Relaxed structures: YHAt2

In YHAt2, every Y atom was replaced by Sc, La or Lu. Each began in the structure of YHAt2, and the atoms and the lattice relaxed within its symmetry.

YHAt2 (P63/mmc), relaxed in rVV10 (our DFT code):
{"group": "P6_3/mmc", "cell": {"a": 4.085, "c": 15.931}, "sites": [["At", "4f", "1/3", "2/3", 0.6095], ["H", "2c", "1/3", "2/3", 0.25], ["Y", "2b", 0, 0, 0.25]]}

YHAt2 (P63/mmc), relaxed in r2SCAN+D3(BJ) (our DFT code):
{"group": "P6_3/mmc", "cell": {"a": 4.055, "c": 15.996}, "sites": [["At", "4f", "1/3", "2/3", 0.6123], ["H", "2c", "1/3", "2/3", 0.25], ["Y", "2b", 0, 0, 0.25]]}

ScHAt2 (P63/mmc), relaxed in rVV10 (our DFT code):
{"group": "P6_3/mmc", "cell": {"a": 3.927, "c": 15.647}, "sites": [["At", "4f", "1/3", "2/3", 0.614], ["H", "2c", "1/3", "2/3", 0.25], ["Sc", "2b", 0, 0, 0.25]]}

ScHAt2 (P63/mmc), relaxed in r2SCAN+D3(BJ) (our DFT code):
{"group": "P6_3/mmc", "cell": {"a": 3.89, "c": 15.661}, "sites": [["At", "4f", "1/3", "2/3", 0.6163], ["H", "2c", "1/3", "2/3", 0.25], ["Sc", "2b", 0, 0, 0.25]]}

LaHAt2 (P63/mmc), relaxed in rVV10 (our DFT code):
{"group": "P6_3/mmc", "cell": {"a": 4.294, "c": 16.022}, "sites": [["At", "4f", "1/3", "2/3", 0.6054], ["H", "2c", "1/3", "2/3", 0.25], ["La", "2b", 0, 0, 0.25]]}

LaHAt2 (P63/mmc), relaxed in r2SCAN+D3(BJ) (our DFT code):
{"group": "P6_3/mmc", "cell": {"a": 4.267, "c": 16.123}, "sites": [["At", "4f", "1/3", "2/3", 0.6086], ["H", "2c", "1/3", "2/3", 0.25], ["La", "2b", 0, 0, 0.25]]}

LuHAt2 (P63/mmc), relaxed in r2SCAN+D3(BJ) (our DFT code):
{"group": "P6_3/mmc", "cell": {"a": 3.981, "c": 15.917}, "sites": [["At", "4f", "1/3", "2/3", 0.6138], ["H", "2c", "1/3", "2/3", 0.25], ["Lu", "2b", 0, 0, 0.25]]}

ScHAt2 (P63/mmc), held on the lattice of YHAt2, relaxed in HSE06+D3 (VASP):
{"group": "P6_3/mmc", "cell": {"a": 4.039, "c": 16.213}, "sites": [["At", "4f", "1/3", "2/3", 0.6239], ["H", "2c", "1/3", "2/3", 0.25], ["Sc", "2b", 0, 0, 0.25]]}

ScHAt2 (P63/mmc), held on the lattice of YHAt2, relaxed in rVV10 (our DFT code):
{"group": "P6_3/mmc", "cell": {"a": 4.085, "c": 15.931}, "sites": [["At", "4f", "1/3", "2/3", 0.6183], ["H", "2c", "1/3", "2/3", 0.25], ["Sc", "2b", 0, 0, 0.25]]}

ScHAt2 (P63/mmc), held on the lattice of YHAt2, relaxed in r2SCAN+D3(BJ) (our DFT code):
{"group": "P6_3/mmc", "cell": {"a": 4.055, "c": 15.996}, "sites": [["At", "4f", "1/3", "2/3", 0.6213], ["H", "2c", "1/3", "2/3", 0.25], ["Sc", "2b", 0, 0, 0.25]]}
